Relaxed structures from a DFT study of the Frank partial of vacancy type in GaAs (F-43m)

They can include metastable forms and reference structures, such as a clean host or a free molecule. Learned potentials proposed many of the starting structures, and made any amorphous part.

A clean dipole's atoms and cell (154 As and 154 Ga atoms), relaxed in r2SCAN:
308
Lattice="20.9229 -21.3918 -1.9088 20.2454 21.3918 1.9309 0 0 8.0168" pbc="T T T"
Ga 28.469 -7.708 -0.162
As 28.397 -5.24 -0.147
Ga 10.146 -3.774 -0.089
Ga 30.348 -3.769 -0.055
Ga 26.151 -1.187 -0.054
Ga 16.712 -14.154 0.047
As 16.832 -11.69 0.038
Ga 19.193 -11.005 0.039
Ga 12.244 -10.491 0.044
As 26.231 -8.737 -0.048
As 19.242 -8.545 0.016
As 12.303 -8.038 0.047
Ga 21.579 -7.815 0.004
Ga 14.668 -7.448 0.009
As 32.874 -7.122 -0.046
Ga 7.72 -6.768 0.01
Ga 35.087 -6.072 0.002
As 21.562 -5.354 -0.011
As 14.71 -5.004 -0.006
Ga 23.868 -4.598 -0.033
As 7.787 -4.308 -0.005
Ga 17.049 -4.34 0.002
As 35.09 -3.574 -0.008
Ga 3.271 -3.056 0.005
Ga 37.445 -2.761 0
As 23.92 -2.142 -0.036
As 17.083 -1.9 0.014
Ga 29.306 -1.619 -0.025
Ga 19.402 -1.161 -0.004
Ga 12.525 -0.804 0.005
As 3.439 -0.58 0.023
As 37.54 -0.273 -0.002
As 18.781 -18.4 0.059
Ga 21.168 -17.667 0.068
As 21.346 -15.203 0.061
Ga 23.728 -14.467 0.074
As 23.856 -11.991 0.051
Ga 26.237 -11.24 0.074
As 12.555 1.533 0.762
As 29.642 -8.003 1.908
Ga 27.26 -4.392 1.867
As 27.514 -1.938 1.918
As 25.601 14.055 1.941
As 18.738 14.414 1.929
Ga 21.066 15.165 1.936
As 21.156 17.628 1.926
As 20.331 -11.876 2.047
As 13.364 -11.409 2.036
Ga 15.724 -10.778 2.038
As 22.735 -8.666 2
As 15.779 -8.322 2.025
Ga 25.077 -7.886 1.97
As 8.814 -7.681 2.02
Ga 18.129 -7.663 2.019
Ga 11.163 -7.073 2.021
Ga 31.691 -6.537 1.967
As 25.028 -5.402 1.953
As 18.149 -5.21 2.008
As 11.203 -4.589 2.014
Ga 20.468 -4.481 1.995
Ga 13.602 -4.192 2.013
As 4.394 -3.957 2.007
As 31.691 -4.045 1.96
Ga 6.772 -3.328 2.011
Ga 33.875 -2.769 1.985
As 20.52 -2.028 1.991
As 13.571 -1.785 2.01
Ga 22.829 -1.259 1.975
Ga 15.928 -1.046 2.002
As 7.061 -0.846 2.007
As 33.911 -0.177 1.988
Ga 4.738 0.184 2.002
Ga 38.775 0.518 2.001
Ga 31.71 1.075 1.972
As 22.822 1.182 1.977
As 16.084 1.373 2.002
Ga 25.126 1.989 1.968
Ga 18.364 2.151 1.988
As 4.923 2.665 1.994
Ga 7.309 3.37 2.014
As 32.029 3.547 1.97
Ga 34.42 4.106 1.975
As 25.149 4.397 1.969
As 18.325 4.589 1.987
As 11.269 4.696 2.043
Ga 27.506 4.961 1.968
Ga 20.644 5.343 1.975
Ga 13.662 5.434 2.01
As 7.472 5.862 2.012
As 34.589 6.584 1.969
As 27.637 7.391 1.965
As 20.722 7.785 1.97
As 13.795 7.86 2.013
Ga 30.026 7.893 1.966
Ga 23.054 8.509 1.963
Ga 16.115 8.697 1.987
As 30.115 10.343 1.959
As 23.172 10.949 1.955
As 16.313 11.158 1.99
Ga 25.517 11.613 1.954
Ga 11.803 11.843 1.955
Ga 18.628 11.947 1.966
As 22.324 -18.533 2.072
Ga 17.633 -17.534 2.06
As 24.905 -15.307 2.08
As 17.822 -15.06 2.053
Ga 27.319 -14.559 2.107
Ga 20.197 -14.344 2.06
As 27.456 -11.987 2.093
Ga 22.699 -11.141 2.051
Ga 9.848 6.679 2.138
Ga 29.603 -10.531 2.23
As 9.973 10.319 2.2
As 12.57 1.52 3.289
Ga 28.328 -7.453 3.847
As 28.302 -5.07 3.934
Ga 30.343 -3.743 3.949
Ga 14.868 2.24 3.915
Ga 10.85 3.21 3.938
As 22.177 14.288 3.943
As 15.312 14.471 3.912
Ga 24.526 14.971 3.948
Ga 17.618 15.281 3.925
As 17.668 17.754 3.915
Ga 20.024 18.51 3.926
As 20.15 20.987 3.923
As 16.831 -11.692 4.043
Ga 19.193 -11.005 4.046
Ga 12.25 -10.483 4.024
As 26.209 -8.702 3.996
As 19.249 -8.544 4.021
As 12.305 -8.031 4
Ga 21.59 -7.816 4.006
Ga 14.668 -7.444 4.036
As 32.95 -7.119 3.956
Ga 7.719 -6.772 4.028
Ga 35.142 -6.055 4.001
As 21.579 -5.354 3.992
As 14.707 -5 4.034
Ga 23.893 -4.603 3.967
As 7.787 -4.311 4.029
Ga 17.045 -4.338 4.011
As 35.101 -3.565 3.987
Ga 3.269 -3.058 4.002
Ga 37.452 -2.756 4.006
As 23.935 -2.146 3.975
As 17.079 -1.898 3.991
Ga 29.305 -1.595 3.96
Ga 19.397 -1.157 3.983
Ga 26.177 -1.209 3.957
Ga 12.531 -0.817 4.024
As 3.438 -0.583 3.975
As 37.54 -0.269 4.003
Ga 1.155 0.385 3.977
As 30.375 0.57 3.981
Ga 35.208 0.621 3.984
As 26.232 1.178 3.973
As 19.389 1.287 4.017
Ga 21.699 2.038 3.984
As 8.468 2.419 4.012
As 35.493 3.137 3.984
Ga 3.796 3.598 3.994
As 28.598 4.165 3.993
As 21.746 4.48 3.982
Ga 30.993 4.531 3.99
As 14.87 4.651 3.989
Ga 24.065 5.227 3.989
Ga 17.19 5.44 3.985
As 31.137 6.981 3.975
Ga 33.511 7.528 3.977
As 24.164 7.655 3.969
As 17.274 7.88 3.984
Ga 26.52 8.297 3.95
Ga 12.574 8.602 4.004
Ga 19.605 8.641 3.976
As 26.625 10.726 3.952
As 12.92 11.049 3.987
As 19.751 11.092 3.965
Ga 29.005 11.257 3.959
Ga 22.078 11.831 3.958
Ga 15.177 11.989 3.994
As 18.783 -18.4 4.066
Ga 21.17 -17.67 4.074
As 21.346 -15.204 4.066
Ga 23.728 -14.467 4.076
Ga 16.71 -14.157 4.054
As 23.857 -11.985 4.07
Ga 26.235 -11.223 4.064
Ga 10.147 -3.78 4.118
Ga 8.153 -0.056 4.104
As 10.205 7.989 4.168
As 30.47 -10.168 4.554
Ga 28.445 1.875 4.743
As 10.231 -1.362 4.756
As 29.748 -8.042 5.719
Ga 31.742 -6.486 5.925
As 18.727 14.413 5.938
Ga 21.058 15.161 5.942
As 21.154 17.624 5.93
As 13.353 -11.386 6.044
Ga 15.723 -10.792 6.046
As 22.724 -8.659 6.019
As 15.782 -8.343 6.031
Ga 25.055 -7.863 5.991
As 8.829 -7.69 6.03
Ga 18.13 -7.667 6.025
Ga 11.215 -7.208 6.032
As 25.016 -5.382 5.984
As 18.147 -5.216 6.012
As 11.289 -4.783 6.025
Ga 20.467 -4.488 5.997
Ga 27.226 -4.324 5.961
Ga 13.606 -4.073 6.024
As 4.358 -3.971 6.013
As 31.692 -4.011 5.956
Ga 6.715 -3.324 6.019
Ga 33.902 -2.783 5.99
As 20.491 -2.037 5.994
As 27.531 -1.892 5.976
As 13.715 -1.607 6.025
Ga 22.806 -1.274 5.978
Ga 16.047 -1.008 6.013
As 6.809 -0.819 6.017
As 33.974 -0.207 5.995
Ga 4.581 0.205 6.005
Ga 38.785 0.515 6.01
Ga 31.769 0.949 5.986
As 22.78 1.167 5.981
As 15.871 1.416 6.017
Ga 25.057 1.943 5.968
Ga 18.223 2.166 6.001
As 4.908 2.662 5.998
Ga 7.306 3.365 6.006
As 32.027 3.479 5.981
Ga 34.405 4.096 5.988
As 11.409 4.365 6.037
As 25.188 4.374 5.973
As 18.302 4.599 5.998
Ga 27.53 5.097 5.978
Ga 20.631 5.334 5.985
Ga 13.699 5.373 6.012
As 7.477 5.827 6.018
Ga 9.933 6.377 5.965
As 34.587 6.576 5.984
As 27.624 7.49 5.973
As 13.794 7.818 5.991
As 20.721 7.779 5.98
Ga 30.03 7.914 5.973
Ga 23.054 8.511 5.973
Ga 16.11 8.674 5.991
As 30.121 10.359 5.966
As 23.169 10.95 5.966
As 16.324 11.141 5.976
Ga 25.52 11.593 5.964
Ga 11.915 11.856 6.031
Ga 18.632 11.944 5.964
As 25.604 14.041 5.954
As 22.308 -18.551 6.084
Ga 17.635 -17.532 6.068
As 24.852 -15.366 6.088
As 17.825 -15.057 6.062
Ga 27.238 -14.665 6.104
Ga 20.202 -14.342 6.069
As 27.36 -12.173 6.092
As 20.328 -11.874 6.055
Ga 22.693 -11.134 6.062
Ga 29.796 -11.729 6.281
Ga 28.447 1.868 7.217
As 10.229 -1.356 7.283
Ga 8.152 -0.045 7.931
As 22.167 14.281 7.949
As 15.309 14.477 7.934
Ga 17.617 15.286 7.942
As 17.672 17.76 7.925
Ga 20.032 18.514 7.933
As 20.179 20.991 7.925
Ga 1.147 0.372 8.019
As 30.373 0.552 7.982
Ga 35.209 0.619 8.01
As 26.221 1.193 7.968
As 19.392 1.284 7.977
Ga 21.702 2.035 7.986
As 8.457 2.435 8.022
As 35.496 3.134 7.991
Ga 3.773 3.56 8.001
As 28.599 4.161 7.963
As 21.747 4.477 7.986
Ga 30.993 4.534 7.968
As 14.862 4.653 8.036
Ga 24.066 5.221 7.962
Ga 17.185 5.44 8.01
As 31.136 6.984 7.975
Ga 33.505 7.545 7.981
As 10.343 7.715 7.99
As 24.164 7.65 7.976
As 17.268 7.88 8
Ga 26.519 8.294 7.994
Ga 12.658 8.609 8.009
Ga 19.6 8.64 7.983
As 26.623 10.721 7.978
As 12.997 11.04 8.017
As 19.737 11.091 7.975
Ga 29.001 11.253 7.971
Ga 22.066 11.826 7.969
Ga 15.236 11.991 7.983
Ga 24.512 14.96 7.951
Ga 14.855 2.242 8.119
Ga 10.834 3.231 8.138
